Relaxed crystal structures

Sc2S3 (Fddd), relaxed in HSE06:
{"group": "Fddd", "origin": 2, "cell": {"a": 7.416, "b": 10.413, "c": 22.09}, "sites": [["Sc", "16g", 0.125, 0.125, 0.0415], ["Sc", "16g", 0.125, 0.125, 0.3776], ["S", "16e", 0.3646, 0.125, 0.125], ["S", "32h", 0.1158, 0.3698, 0.2054]]}

ScInS2 (R-3m), relaxed in HSE06:
{"group": "R-3m", "cell": {"a": 3.753, "c": 22.385}, "sites": [["In", "3a", 0, 0, 0], ["Sc", "3b", 0, 0, 0.5], ["S", "6c", 0, 0, 0.2303]]}

AgScS2 (R-3m), relaxed in HSE06:
{"group": "R-3m", "cell": {"a": 3.764, "c": 19.141}, "sites": [["Ag", "3a", 0, 0, 0], ["Sc", "3b", 0, 0, 0.5], ["S", "6c", 0, 0, 0.2406]]}

AuScS2 (R-3m), relaxed in HSE06:
{"group": "R-3m", "cell": {"a": 3.819, "c": 21.839}, "sites": [["Au", "3a", 0, 0, 0], ["Sc", "3b", 0, 0, 0.5], ["S", "6c", 0, 0, 0.105]]}

Sc2SnS4 (Fd-3m), relaxed in HSE06:
{"group": "Fd-3m", "origin": 2, "cell": {"a": 11.068}, "sites": [["Sn", "8a", 0.125, 0.125, 0.125], ["Sc", "16d", 0.5, 0.5, 0.5], ["S", "32e", 0.266, 0.266, 0.266]]}

PbMgSc4S8 (F-43m), relaxed in HSE06:
{"group": "F-43m", "cell": {"a": 10.913}, "sites": [["Pb", "4a", 0, 0, 0], ["Mg", "4c", 0.25, 0.25, 0.25], ["Sc", "16e", 0.6243, 0.6243, 0.6243], ["S", "16e", 0.3831, 0.3831, 0.3831], ["S", "16e", 0.8574, 0.8574, 0.8574]]}

Mg2Sc3SbS8 (R-3m), relaxed in HSE06:
{"group": "R-3m", "cell": {"a": 7.549, "c": 18.95}, "sites": [["Sb", "3a", 0, 0, 0], ["Sc", "9d", 0.5, 0, 0.5], ["Mg", "6c", 0, 0, 0.3727], ["S", "6c", 0, 0, 0.2417], ["S", "18h", 0.1596, -0.1596, 0.0901]]}

Zn2Sc3SbS8 (R-3m), relaxed in HSE06:
{"group": "R-3m", "cell": {"a": 7.463, "c": 18.642}, "sites": [["Sb", "3a", 0, 0, 0], ["Sc", "9d", 0.5, 0, 0.5], ["Zn", "6c", 0, 0, 0.373], ["S", "6c", 0, 0, 0.2445], ["S", "18h", 0.1634, -0.1634, 0.0894]]}

Cd2Sc3SbS8 (R-3m), relaxed in HSE06:
{"group": "R-3m", "cell": {"a": 7.631, "c": 19.155}, "sites": [["Sb", "3a", 0, 0, 0], ["Sc", "9d", 0.5, 0, 0.5], ["Cd", "6c", 0, 0, 0.372], ["S", "6c", 0, 0, 0.2391], ["S", "18h", 0.1562, -0.1562, 0.091]]}

MgZnSc3SbS8 (R3m), relaxed in HSE06:
{"group": "R3m", "cell": {"a": 7.507, "c": 18.797}, "sites": [["Sb", "3a", 0, 0, 0], ["Sc", "9b", 0.4998, -0.4998, 0.4992], ["Mg", "3a", 0, 0, 0.3713], ["Zn", "3a", 0, 0, 0.6253], ["S", "3a", 0, 0, 0.2406], ["S", "3a", 0, 0, 0.7545], ["S", "9b", 0.1596, -0.1596, 0.0891], ["S", "9b", -0.1634, 0.1634, -0.0903]]}

BiMg2Sc3S8 (R-3m), relaxed in r2SCAN:
{"group": "R-3m", "cell": {"a": 7.586, "c": 19.116}, "sites": [["Bi", "3a", 0, 0, 0], ["Sc", "9d", 0.5, 0, 0.5], ["Mg", "6c", 0, 0, 0.3727], ["S", "6c", 0, 0, 0.2418], ["S", "18h", 0.1621, -0.1621, 0.0921]]}

BiMgZnSc3S8 (R3m), relaxed in HSE06:
{"group": "R3m", "cell": {"a": 7.54, "c": 18.918}, "sites": [["Bi", "3a", 0, 0, 0], ["Sc", "9b", 0.5, -0.5, 0.4996], ["Mg", "3a", 0, 0, 0.3719], ["Zn", "3a", 0, 0, 0.6252], ["S", "3a", 0, 0, 0.2411], ["S", "3a", 0, 0, 0.7549], ["S", "9b", 0.162, -0.162, 0.0918], ["S", "9b", -0.1651, 0.1651, -0.0917]]}

MgZnSc3SbS8 (Pmm2), relaxed in HSE06:
{"group": "Pmm2", "cell": {"a": 7.559, "b": 7.536, "c": 10.737}, "sites": [["Zn", "1a", 0, 0, 0.003], ["Zn", "1d", 0.5, 0.5, 0.4937], ["Mg", "1c", 0.5, 0, 0.2464], ["Mg", "1b", 0, 0.5, 0.7556], ["Sb", "2e", 0.2501, 0, 0.6234], ["Sc", "2g", 0, 0.2523, 0.3685], ["Sc", "2f", 0.2506, 0.5, 0.1243], ["Sc", "2h", 0.5, 0.2518, 0.8799], ["S", "2e", 0.2298, 0, 0.374], ["S", "2g", 0, 0.252, 0.6064], ["S", "2f", 0.2651, 0.5, 0.8863], ["S", "2h", 0.5, 0.2684, 0.1188], ["S", "2e", 0.2653, 0, 0.8792], ["S", "2g", 0, 0.2632, 0.128], ["S", "2f", 0.2403, 0.5, 0.3649], ["S", "2h", 0.5, 0.2591, 0.6388]]}

MgZnSc3SbS8 (P21/m), relaxed in HSE06:
{"group": "P2_1/m", "cell": {"a": 13.068, "b": 7.485, "c": 6.262, "beta": 89.69}, "sites": [["Sc", "2a", 0, 0, 0], ["Sc", "2d", 0.5, 0, 0.5], ["Sb", "2e", 0.262, 0.25, -0.0123], ["Sc", "2e", 0.7668, 0.25, 0.5043], ["Zn", "2e", 0.0872, 0.25, 0.4151], ["Mg", "2e", 0.5979, 0.25, 0.0806], ["S", "2e", 0.0861, 0.25, 0.7851], ["S", "2e", 0.5919, 0.25, 0.7032], ["S", "2e", 0.433, 0.25, 0.2585], ["S", "2e", 0.9248, 0.25, 0.2464], ["S", "4f", 0.1598, 0.9994, 0.2432], ["S", "4f", 0.6721, 1.0053, 0.2816]]}
